Relaxed structures from a DFT study of these cases:
- Al on Ga's site near the interface of amorphous Al2O3 on amorphous InGa3Zn2O8
- Al on Ga's site with added H near the interface of amorphous Al2O3 on amorphous InGa3Zn2O8

They can include metastable forms and reference structures, such as a clean host or a free molecule. Learned potentials proposed many of the starting structures, and made any amorphous part.

A periodic cell (Al53Ga29In10O158Zn20, charge +2), relaxed in r2SCAN:
270
Lattice="11 0 0 0 11 0 0 0 25.3497" pbc="T T T"
Ga 8.361 3.871 0.217
O 7.87 9.373 0.235
O 0.284 9.895 0.291
In 2.508 3.886 0.429
Zn 7.57 0.33 0.73
Zn 3.598 0.669 0.699
O 5.586 7.154 0.678
Ga 9.586 9.084 0.945
Ga 5.532 5.205 0.979
Ga 3.412 7.311 1.036
O 5.778 3.19 1.217
O 3.672 5.443 1.19
O 8.927 5.444 1.153
O 1.504 7.714 1.223
In 10.97 6.175 1.26
O 8.997 2.812 1.606
O 2.977 2.285 1.688
Zn 10.944 2.861 1.702
O 0.362 0.977 1.772
O 3.29 10.095 1.751
Zn 1.436 9.706 1.917
O 8.983 10.55 2.145
O 6.267 0.348 2.189
O 9.854 7.78 2.342
O 0.762 4.468 2.357
Ga 6.029 2.09 2.631
O 5.993 5.511 2.814
Zn 8.285 6.398 2.76
O 3.93 7.8 2.801
O 7.231 7.997 3.05
Ga 10.286 0.374 3.172
Zn 8.701 3.666 3.268
Ga 5.614 7.281 3.373
Ga 2.807 2.01 3.469
Ga 3.846 9.869 3.474
In 7.283 10.007 3.471
O 0.371 9.822 3.615
O 4.635 2.533 3.874
O 7.279 2.46 3.938
Zn 4.746 4.559 3.893
O 0.938 6.715 3.911
Ga 10.693 8.068 3.976
Ga 1.253 4.819 4.109
O 2.85 0.347 4.153
O 10.007 1.858 4.288
O 8.717 5.239 4.292
Zn 2.77 7.152 4.337
O 5.419 9.754 4.409
O 1.761 2.974 4.596
O 3.124 5.238 4.746
O 8.649 10.68 4.93
O 2.961 8.916 5.06
Zn 1.592 10.34 5.149
Ga 8.296 1.523 5.209
O 5.204 7.235 5.21
Ga 5.46 2.443 5.581
O 5.874 4.257 5.62
O 10.016 7.992 5.655
Zn 10.7 2.887 5.875
O 0.504 4.697 5.862
Ga 4.628 8.869 6.007
O 6.642 1.151 6.122
In 7.791 4.957 6.178
Zn 4.754 5.846 6.381
O 8.743 2.877 6.493
In 2.418 3.851 6.575
Zn 10.725 6.329 6.61
In 9.11 9.577 6.698
O 0.529 10.295 6.698
O 4.03 2.445 6.762
O 4.538 10.461 7.02
O 7.075 9.158 7.221
Ga 6.322 10.819 7.416
O 0.939 2.447 7.454
O 9.137 5.757 7.474
O 1.319 7.055 7.477
O 6.273 6.011 7.621
Zn 1.487 0.573 7.793
O 3.646 5.11 7.764
O 4.208 8.055 7.809
Ga 0.835 8.751 7.782
O 8.821 0.258 8.074
Ga 4.436 1.916 8.471
In 8.03 2.23 8.473
O 10.098 8.877 8.498
O 6.125 1.185 8.717
Zn 2.883 6.746 8.709
Ga 3.852 9.803 8.702
In 6.178 7.83 8.798
O 3.138 0.744 8.923
Ga 5.4 4.838 8.945
O 2.012 9.551 8.897
O 7.108 4.044 9.028
Ga 0.352 2.746 9.23
Zn 8.766 5.165 9.274
O 9.626 3.243 9.516
O 5.496 9.713 9.637
O 0.231 0.878 9.717
O 4.502 3.3 9.676
O 1.629 3.959 9.793
Ga 9.576 10.919 9.776
Ga 9.504 7.907 9.94
O 4.879 6.315 9.971
O 7.796 7.243 9.964
O 10.126 6.239 10.31
Zn 1.894 0.071 10.393
Zn 6.304 0.239 10.584
O 8.205 1.008 10.557
O 2.156 6.956 10.617
Ga 3.079 3.355 10.832
O 9.753 9.472 11.007
In 0.794 5.426 11.152
O 2.999 9.825 11.313
O 2.443 1.773 11.54
In 9.131 2.587 11.656
Zn 7.782 6.332 11.775
Ga 4.417 6.404 11.766
Ga 2.189 8.324 11.901
O 10.988 3.538 11.957
O 3.516 4.701 12.036
O 5.319 1.03 12.059
O 8.221 4.489 12.138
O 6.042 7.002 12.423
Zn 3.683 0.171 12.533
O 10.292 1.105 12.836
Ga 1.076 1.567 12.821
Ga 9.816 9.091 12.86
O 3.463 7.484 12.989
O 8.432 7.863 13.004
O 0.615 8.33 12.98
O 0.649 5.646 13.27
Ga 6.176 1.9 13.391
O 1.966 0.073 13.499
O 8.025 2.141 13.606
O 5.986 3.711 13.644
Al 6.731 8.222 13.554
Al 0.065 4.06 13.671
Al 7.835 4.096 13.827
Zn 4.103 4.16 13.761
O 6.581 9.952 13.778
O 1.294 2.868 14.077
Al 0.73 7.06 14.261
O 9.74 10.03 14.438
Ga 9.461 0.949 14.588
O 9.567 4.039 14.594
O 7.526 5.607 14.79
Al 3.753 7.512 14.821
O 4.23 5.724 15.016
O 5.528 1.363 15.09
O 5.834 7.625 15.056
O 3.393 9.319 15.077
Al 2.024 10.482 15.133
O 2.107 6.799 15.277
O 10.364 7.284 15.317
Al 6.499 10.837 15.265
O 3.318 3.439 15.497
Al 5.905 5.802 15.613
Al 8.809 6.496 15.722
Al 1.484 2.514 15.847
O 8.083 0.384 15.886
O 10.573 1.905 15.899
Al 2.584 5.138 15.885
Al 9.991 8.997 15.935
O 2.333 0.957 16.039
O 0.719 9.657 16.049
Al 4.829 2.702 16.149
O 8.318 8.218 16.1
O 0.889 4.285 16.15
Al 9.89 3.579 16.393
O 5.868 4.129 16.461
O 5.788 9.825 16.505
Al 6.636 8.229 16.716
Al 4.119 9.392 16.705
O 8.174 2.879 16.945
O 9.06 5.195 16.939
O 4.126 7.676 16.988
O 6.74 6.384 17.173
Al 7.384 4.422 17.35
Al 8.064 1.215 17.458
O 2.725 5.325 17.63
O 4.404 1.954 17.651
O 2.982 10.204 17.664
O 1.636 2.523 17.811
Al 1.221 9.627 17.778
Al 2.781 1.034 17.92
Al 2.978 7 18.14
O 10.282 9.107 18.122
O 10.395 3.465 18.229
Al 1.269 4.339 18.214
O 6.637 0.632 18.331
O 1.503 7.962 18.25
O 9.45 0.805 18.49
O 6.938 8.555 18.452
O 0.987 0.195 18.613
Al 0.017 1.801 18.562
O 0.216 5.738 18.612
Al 7.337 6.847 18.915
Al 10.842 7.449 18.935
Al 9.552 5.045 18.962
O 7.596 4.788 19.078
O 9.09 6.869 19.103
Al 5.235 1.579 19.2
Al 6.484 10.088 19.355
Al 9.549 10.239 19.354
O 3.506 0.955 19.669
O 4.853 9.352 19.711
O 3.579 6.822 19.776
O 1.958 4.247 20.025
O 6.051 2.926 20.137
O 6.071 6.461 20.106
O 8.045 10.051 20.245
O 0.547 1.882 20.284
Al 1.079 0.138 20.494
Al 6.247 4.71 20.516
O 5.808 0.472 20.624
O 2.23 9.746 20.618
O 9.853 4.696 20.694
O 0.273 7.489 20.681
Al 4.986 7.813 20.661
Al 3.905 10.517 20.689
Al 3.029 5.478 20.754
O 10.537 10.288 20.789
Al 1.406 3.042 21.224
O 4.449 4.618 21.39
Al 6.648 1.827 21.486
Al 0.118 5.788 21.554
Al 1.836 8.176 21.556
O 6.338 8.562 21.677
O 1.884 6.272 21.855
O 3.687 8.166 21.926
Al 7.707 9.578 21.922
O 8.331 2.335 21.976
O 7.267 4.876 22.037
Al 8.93 4.172 22.145
O 2.772 2.442 22.247
O 1.103 0.378 22.294
O 0.541 4.013 22.393
O 4.014 10.93 22.503
Al 10.718 10.172 22.618
Al 4.207 3.397 22.663
O 9.19 9.055 22.744
O 9.879 6.04 22.789
O 7.193 0.097 22.871
O 5.7 2.461 22.851
Al 2.572 0.824 23.058
O 0.906 8.809 23.053
O 5.09 6.393 23.43
Al 8.529 1.356 23.475
Al 6.673 5.758 23.46
Al 4.291 7.919 23.534
Al 9.333 7.473 23.573
Al 5.467 10.817 23.554
O 10.031 0.477 23.891
O 9.33 3.754 23.93
Al 0.096 3.975 24.069
O 7.66 7.108 24.06
O 5.471 9.145 24.162
O 4.099 3.505 24.426
O 2.162 0.557 24.716
O 2.955 8.002 24.671
Al 5.752 2.609 24.775
O 6.689 4.566 24.829
Al 1.127 8.383 24.809
O 5.171 0.878 24.924
O 7.585 1.926 24.878
O 0.969 5.174 25.009
O 10.341 7.698 25.017
O 0.567 2.603 25.089
Al 6.666 8.196 25.09
Al 0.45 0.753 25.245

A periodic cell (Al53Ga29In10O158Zn20), relaxed in r2SCAN:
270
Lattice="11 0 0 0 11 0 0 0 25.3497" pbc="T T T"
Ga 8.373 3.897 0.238
O 7.876 9.38 0.225
O 0.289 9.907 0.282
In 2.518 3.902 0.441
Zn 7.579 0.336 0.721
Zn 3.614 0.671 0.681
O 5.625 7.191 0.748
Ga 9.592 9.09 0.928
Ga 5.547 5.233 0.97
Ga 3.433 7.338 1.011
O 5.793 3.187 1.216
O 3.689 5.468 1.163
O 8.954 5.456 1.162
In 10.982 6.189 1.248
O 1.514 7.727 1.201
O 8.983 2.81 1.621
O 2.993 2.283 1.672
Zn 10.927 2.865 1.697
O 3.293 10.093 1.719
O 0.361 0.984 1.771
Zn 1.439 9.713 1.906
O 8.984 10.553 2.14
O 6.273 0.341 2.175
O 0.792 4.46 2.316
O 9.859 7.791 2.321
Ga 6.03 2.081 2.624
O 6 5.496 2.811
Zn 8.297 6.384 2.774
O 3.922 7.811 2.784
O 7.258 7.982 3.118
Ga 10.282 0.379 3.169
Zn 8.693 3.638 3.299
Ga 5.615 7.277 3.333
Ga 3.84 9.845 3.445
Ga 2.811 1.995 3.451
In 7.281 10.001 3.468
O 0.37 9.827 3.599
O 4.636 2.517 3.864
Zn 4.761 4.553 3.902
O 0.934 6.71 3.879
O 7.265 2.428 3.956
Ga 10.699 8.071 3.953
O 2.845 0.326 4.119
Ga 1.258 4.799 4.071
O 9.985 1.856 4.291
O 8.705 5.215 4.311
Zn 2.783 7.128 4.329
O 5.41 9.758 4.385
O 1.743 2.935 4.566
O 3.095 5.201 4.668
O 8.652 10.667 4.93
O 2.945 8.905 5.038
Zn 1.594 10.333 5.135
Ga 8.285 1.499 5.235
O 5.147 7.213 5.161
Ga 5.466 2.414 5.57
O 5.87 4.231 5.624
O 10.003 7.986 5.619
O 0.501 4.678 5.812
Zn 10.671 2.899 5.876
Ga 4.624 8.853 5.971
O 6.631 1.115 6.135
In 7.77 4.969 6.204
Zn 4.76 5.844 6.392
O 8.733 2.841 6.525
In 2.417 3.836 6.521
Zn 10.728 6.317 6.546
O 4.012 2.409 6.723
In 9.076 9.538 6.69
O 0.515 10.273 6.676
O 4.516 10.441 6.99
O 7.033 9.126 7.162
O 0.934 2.437 7.436
O 1.313 7.033 7.437
Ga 6.294 10.788 7.447
O 9.167 5.743 7.452
O 6.278 5.99 7.631
O 3.602 5.079 7.728
Zn 1.463 0.555 7.755
O 4.177 8.034 7.781
Ga 0.824 8.72 7.75
O 8.752 0.192 8.101
Ga 4.396 1.904 8.442
In 7.999 2.19 8.511
O 10.087 8.817 8.463
O 6.083 1.182 8.713
Zn 2.845 6.683 8.692
In 6.135 7.813 8.741
Ga 3.822 9.779 8.664
O 3.1 0.719 8.88
Ga 5.421 4.813 8.922
O 1.989 9.506 8.886
O 7.117 4 9.078
Ga 0.364 2.693 9.214
Zn 8.838 5.036 9.176
O 9.648 3.188 9.534
O 4.451 3.298 9.63
O 5.487 9.731 9.569
O 0.196 0.823 9.668
O 1.581 3.924 9.846
Ga 9.527 10.903 9.805
O 4.833 6.284 9.945
Ga 9.472 7.883 9.907
O 7.728 7.366 9.969
Zn 1.856 0.013 10.357
O 10.004 6.192 10.362
Zn 6.215 0.271 10.605
O 8.173 1.005 10.569
O 2.064 6.884 10.595
Ga 3.067 3.298 10.837
O 9.73 9.432 10.996
In 0.698 5.359 11.197
O 2.994 9.795 11.281
O 2.359 1.714 11.463
Zn 7.817 6.124 11.458
In 9.158 2.54 11.702
Ga 4.41 6.258 11.739
Ga 2.2 8.273 11.836
O 5.205 1.2 11.97
O 10.941 3.543 12.119
O 8.193 4.399 12.127
O 3.527 4.599 12.071
O 6.1 6.522 12.423
Zn 3.67 0.199 12.467
O 10.303 0.966 12.778
Ga 1.052 1.513 12.802
Ga 9.793 9.062 12.847
O 3.542 7.466 12.896
O 0.63 8.331 12.941
O 8.508 7.711 12.985
O 0.712 5.649 13.287
O 2.005 0.049 13.496
Ga 6.29 1.59 13.458
O 8.17 2.174 13.698
O 6.056 3.503 13.725
Al 6.972 7.29 13.704
O 6.753 10.758 13.705
Al 7.804 4.04 13.813
Zn 4.241 4.053 13.764
Al 0.158 4.092 13.884
O 1.372 2.787 14.03
Al 0.776 7.09 14.229
O 9.718 9.973 14.438
Ga 9.427 0.901 14.566
O 9.512 4.26 14.659
O 7.446 5.743 14.716
Al 3.797 7.525 14.719
O 4.247 5.714 14.976
O 5.823 7.634 15.025
O 3.442 9.307 15.064
Al 2.078 10.488 15.134
O 2.167 6.854 15.227
O 5.551 1.431 15.316
O 10.448 7.27 15.334
Al 6.557 10.963 15.401
O 3.329 3.46 15.524
Al 8.941 6.388 15.66
O 10.552 1.966 15.823
Al 1.531 2.538 15.804
O 0.869 4.332 15.839
Al 2.575 5.164 15.817
Al 5.813 5.835 15.783
Al 10.018 8.979 15.944
O 8.187 0.328 16.03
O 8.359 8.113 16.047
O 0.744 9.67 16.028
O 2.338 0.972 16.052
Al 4.82 2.744 16.231
Al 9.833 3.57 16.399
O 5.837 9.779 16.461
O 5.855 4.184 16.55
Al 6.725 8.242 16.737
Al 4.162 9.354 16.701
O 8.147 2.882 16.989
O 9.007 5.192 16.968
O 4.17 7.641 17.01
O 6.714 6.424 17.235
Al 7.375 4.42 17.437
Al 8.076 1.227 17.538
O 2.673 5.333 17.575
O 3.015 10.209 17.622
O 4.362 2.039 17.745
O 1.631 2.601 17.761
Al 1.252 9.645 17.756
Al 2.782 1.046 17.919
Al 2.981 6.996 18.139
O 10.298 9.136 18.102
O 10.412 3.495 18.196
O 1.519 7.979 18.226
O 6.614 0.641 18.345
Al 1.307 4.371 18.328
O 9.485 0.855 18.536
O 7.01 8.601 18.462
O 1.03 0.237 18.571
Al 0.043 1.838 18.551
O 0.221 5.756 18.564
Al 9.574 5.087 18.974
Al 7.365 6.889 18.957
Al 10.871 7.462 18.954
O 7.62 4.802 19.134
O 9.109 6.892 19.112
Al 5.218 1.586 19.249
Al 6.494 10.098 19.405
Al 9.574 10.263 19.355
O 3.482 0.933 19.698
O 4.849 9.367 19.661
O 3.573 6.814 19.775
O 1.99 4.274 20.064
O 6.079 6.477 20.112
O 6.068 2.937 20.152
O 8.08 10.123 20.25
O 0.6 1.917 20.255
Al 1.124 0.167 20.473
Al 6.254 4.729 20.549
O 5.817 0.487 20.646
O 2.22 9.739 20.591
O 9.907 4.713 20.688
O 0.309 7.503 20.675
Al 5.02 7.853 20.656
Al 3.893 10.473 20.693
Al 3.05 5.517 20.823
O 10.576 10.331 20.77
Al 1.424 3.056 21.251
O 4.476 4.627 21.4
Al 6.676 1.841 21.502
Al 1.84 8.162 21.541
Al 0.158 5.843 21.552
O 6.365 8.613 21.629
O 1.916 6.263 21.943
O 3.705 8.209 21.898
Al 7.724 9.597 21.91
O 8.358 2.363 21.982
O 7.294 4.9 22.05
Al 8.978 4.231 22.156
O 1.131 0.416 22.272
O 2.8 2.468 22.259
O 0.529 3.996 22.409
O 4.024 10.936 22.499
Al 10.746 10.194 22.591
Al 4.233 3.422 22.68
O 9.214 9.073 22.725
O 9.882 6.048 22.774
O 7.212 0.118 22.871
O 5.726 2.488 22.861
O 0.928 8.84 23.043
Al 2.595 0.841 23.054
Al 8.551 1.379 23.474
Al 6.672 5.776 23.468
O 5.096 6.395 23.452
Al 4.303 7.915 23.503
Al 5.482 10.807 23.541
Al 9.338 7.488 23.556
O 10.055 0.495 23.877
O 9.339 3.777 23.951
Al 0.105 3.979 24.083
O 7.672 7.123 24.059
O 5.469 9.148 24.167
O 4.113 3.504 24.441
O 2.968 8.019 24.649
O 2.168 0.568 24.706
Al 5.77 2.61 24.78
O 6.705 4.584 24.843
Al 1.141 8.397 24.79
O 5.186 0.878 24.907
O 7.602 1.932 24.878
O 0.982 5.182 25.005
O 10.355 7.711 24.994
O 0.57 2.608 25.098
Al 6.663 8.201 25.088
Al 0.46 0.762 25.241

A periodic cell (Al53Ga29In10O158Zn20), relaxed in r2SCAN:
270
Lattice="11 0 0 0 11 0 0 0 25.3497" pbc="T T T"
Ga 8.363 3.908 0.228
O 7.864 9.377 0.221
O 0.279 9.905 0.278
In 2.511 3.901 0.43
Zn 7.558 0.329 0.712
Zn 3.6 0.675 0.674
O 5.612 7.196 0.741
Ga 9.581 9.089 0.924
Ga 5.539 5.236 0.96
Ga 3.43 7.341 1.001
O 5.783 3.19 1.204
O 3.68 5.469 1.153
O 8.942 5.466 1.16
In 10.976 6.189 1.246
O 1.508 7.726 1.192
O 8.972 2.824 1.612
O 2.984 2.287 1.672
Zn 10.918 2.867 1.691
O 3.286 10.1 1.721
O 0.352 0.985 1.758
Zn 1.434 9.704 1.898
O 8.976 10.552 2.136
O 6.267 0.35 2.18
O 0.779 4.461 2.322
O 9.859 7.796 2.324
Ga 6.031 2.095 2.618
O 5.997 5.505 2.801
Zn 8.295 6.401 2.773
O 3.916 7.816 2.781
O 7.251 7.993 3.116
Ga 10.281 0.377 3.157
Zn 8.685 3.674 3.279
Ga 5.61 7.285 3.327
Ga 3.84 9.856 3.446
Ga 2.815 2.009 3.454
In 7.279 10.011 3.473
O 0.37 9.829 3.596
O 4.639 2.538 3.864
O 7.271 2.45 3.944
Zn 4.764 4.575 3.907
O 0.939 6.714 3.871
Ga 10.7 8.07 3.96
O 2.853 0.339 4.123
Ga 1.256 4.808 4.076
O 10.003 1.858 4.277
O 8.714 5.237 4.312
Zn 2.784 7.133 4.331
O 5.407 9.762 4.393
O 1.746 2.943 4.577
O 3.096 5.206 4.677
O 8.655 10.679 4.93
O 2.939 8.913 5.04
Zn 1.59 10.348 5.127
Ga 8.305 1.521 5.211
O 5.139 7.218 5.159
Ga 5.484 2.449 5.563
O 5.898 4.26 5.623
O 10.026 7.998 5.638
O 0.515 4.694 5.825
Zn 10.704 2.899 5.863
Ga 4.608 8.85 5.975
O 6.646 1.14 6.111
In 7.808 4.985 6.222
Zn 4.798 5.855 6.412
O 8.756 2.858 6.503
In 2.437 3.862 6.53
Zn 10.741 6.325 6.593
O 4.043 2.435 6.735
In 9.126 9.578 6.7
O 0.536 10.295 6.685
O 4.532 10.444 6.993
O 7.091 9.165 7.21
O 0.957 2.449 7.442
O 1.346 7.051 7.446
Ga 6.308 10.811 7.392
O 9.192 5.73 7.499
O 6.311 6.013 7.649
Zn 1.504 0.573 7.765
O 3.636 5.091 7.751
O 4.211 8.045 7.795
Ga 0.853 8.737 7.756
O 8.854 0.251 8.096
Ga 4.442 1.924 8.449
In 8.044 2.22 8.489
O 10.12 8.835 8.472
O 6.126 1.173 8.699
Zn 2.878 6.704 8.702
Ga 3.858 9.787 8.677
In 6.184 7.825 8.777
O 3.149 0.741 8.893
Ga 5.452 4.834 8.947
O 2.018 9.55 8.876
O 7.131 4 9.081
Ga 0.376 2.737 9.211
Zn 8.775 5.138 9.273
O 9.66 3.23 9.54
O 5.496 9.712 9.619
O 0.249 0.876 9.721
O 4.507 3.299 9.662
O 1.619 3.957 9.821
Ga 9.586 10.941 9.807
Ga 9.512 7.904 9.923
O 4.881 6.303 9.974
O 7.786 7.314 9.984
Zn 1.913 0.051 10.363
O 10.073 6.233 10.383
Zn 6.307 0.242 10.563
O 8.209 1.022 10.57
O 2.102 6.934 10.601
Ga 3.089 3.355 10.823
O 9.78 9.473 10.997
In 0.755 5.397 11.192
O 3.007 9.801 11.294
O 2.462 1.752 11.502
In 9.165 2.616 11.672
Zn 7.828 6.341 11.755
Ga 4.459 6.387 11.772
Ga 2.192 8.297 11.874
O 3.549 4.687 12.035
O 5.329 1.016 12.057
O 0.009 3.541 12.065
O 8.204 4.486 12.128
O 6.074 6.987 12.433
Zn 3.682 0.162 12.509
O 10.293 1.06 12.803
Ga 1.071 1.546 12.766
Ga 9.834 9.104 12.855
O 3.484 7.481 12.966
O 8.455 7.871 13.009
O 0.626 8.336 12.975
O 0.692 5.655 13.295
Ga 6.192 1.887 13.386
O 1.972 0.049 13.474
O 8.038 2.127 13.602
Al 6.754 8.215 13.556
O 5.997 3.696 13.659
Al 0.177 4.071 13.84
Zn 4.112 4.14 13.761
Al 7.846 4.103 13.817
O 6.592 9.945 13.779
O 1.392 2.786 14.028
Al 0.74 7.082 14.266
O 9.742 10.031 14.443
Ga 9.468 0.947 14.569
O 9.555 4.029 14.581
O 7.527 5.617 14.779
Al 3.772 7.523 14.8
O 4.231 5.727 14.998
O 5.538 1.359 15.09
O 5.834 7.628 15.053
O 3.422 9.324 15.076
Al 2.048 10.486 15.117
O 2.126 6.841 15.274
O 10.372 7.294 15.323
Al 6.504 10.831 15.266
O 3.336 3.447 15.503
Al 5.906 5.807 15.607
Al 8.812 6.505 15.714
Al 1.531 2.522 15.803
O 0.866 4.311 15.849
Al 2.566 5.155 15.845
O 8.086 0.387 15.882
O 10.584 1.915 15.871
Al 10.001 9.007 15.949
O 2.353 0.961 16.028
O 0.736 9.666 16.027
Al 4.844 2.705 16.146
O 8.317 8.225 16.089
Al 9.87 3.578 16.366
O 5.873 4.137 16.46
O 5.793 9.82 16.504
Al 6.643 8.229 16.723
Al 4.128 9.379 16.722
O 8.172 2.884 16.944
O 9.059 5.197 16.92
O 4.131 7.663 16.997
O 6.746 6.387 17.165
Al 7.388 4.436 17.351
Al 8.056 1.218 17.453
O 4.413 1.962 17.648
O 2.67 5.317 17.593
O 2.983 10.213 17.647
O 1.651 2.588 17.751
Al 1.232 9.642 17.759
Al 2.787 1.044 17.901
Al 2.962 6.991 18.134
O 10.288 9.137 18.089
O 10.427 3.49 18.18
O 1.502 7.975 18.223
O 6.636 0.633 18.323
Al 1.296 4.354 18.335
O 9.462 0.829 18.461
Al 0.026 1.821 18.512
O 6.944 8.558 18.453
O 1.004 0.234 18.565
O 0.226 5.751 18.58
Al 9.566 5.079 18.939
Al 7.348 6.854 18.919
Al 10.855 7.458 18.942
O 7.611 4.798 19.072
O 9.096 6.888 19.069
Al 5.24 1.579 19.202
Al 9.553 10.264 19.332
Al 6.478 10.082 19.371
O 3.499 0.964 19.659
O 4.828 9.37 19.651
O 3.559 6.812 19.767
O 6.063 2.932 20.125
O 1.982 4.258 20.062
O 6.061 6.46 20.082
O 0.572 1.918 20.23
O 8.06 10.092 20.221
Al 1.089 0.171 20.464
Al 6.245 4.72 20.519
O 5.811 0.483 20.617
Al 5.005 7.848 20.636
O 2.209 9.764 20.585
O 9.881 4.72 20.665
O 0.284 7.522 20.665
Al 3.887 10.501 20.668
Al 3.036 5.511 20.814
O 10.542 10.341 20.759
Al 1.396 3.047 21.241
O 4.464 4.62 21.387
Al 6.663 1.837 21.481
Al 0.132 5.853 21.525
Al 1.826 8.169 21.527
O 6.346 8.591 21.621
O 1.889 6.26 21.919
O 3.686 8.2 21.884
Al 7.704 9.582 21.887
O 8.345 2.357 21.973
O 7.281 4.894 22.028
Al 8.97 4.229 22.142
O 2.777 2.464 22.249
O 1.103 0.424 22.262
O 0.492 3.985 22.394
O 4.011 10.944 22.48
Al 10.723 10.193 22.582
Al 4.218 3.412 22.664
O 9.194 9.069 22.713
O 5.711 2.477 22.843
O 9.867 6.052 22.757
O 7.196 0.108 22.851
Al 2.575 0.837 23.041
O 0.914 8.846 23.033
Al 6.658 5.774 23.447
O 5.082 6.393 23.448
Al 8.53 1.366 23.462
Al 9.324 7.486 23.548
Al 4.291 7.913 23.487
Al 5.467 10.808 23.527
O 10.036 0.487 23.871
O 9.323 3.787 23.945
O 7.657 7.119 24.048
Al 0.09 3.977 24.073
O 5.455 9.149 24.153
O 4.102 3.497 24.426
O 2.958 8.021 24.639
O 2.156 0.563 24.695
Al 5.76 2.607 24.768
O 6.694 4.585 24.83
Al 1.13 8.397 24.78
O 5.175 0.875 24.9
O 7.587 1.924 24.867
O 0.97 5.177 24.999
O 10.342 7.71 24.987
O 0.558 2.605 25.088
Al 6.65 8.2 25.073
Al 0.447 0.759 25.232
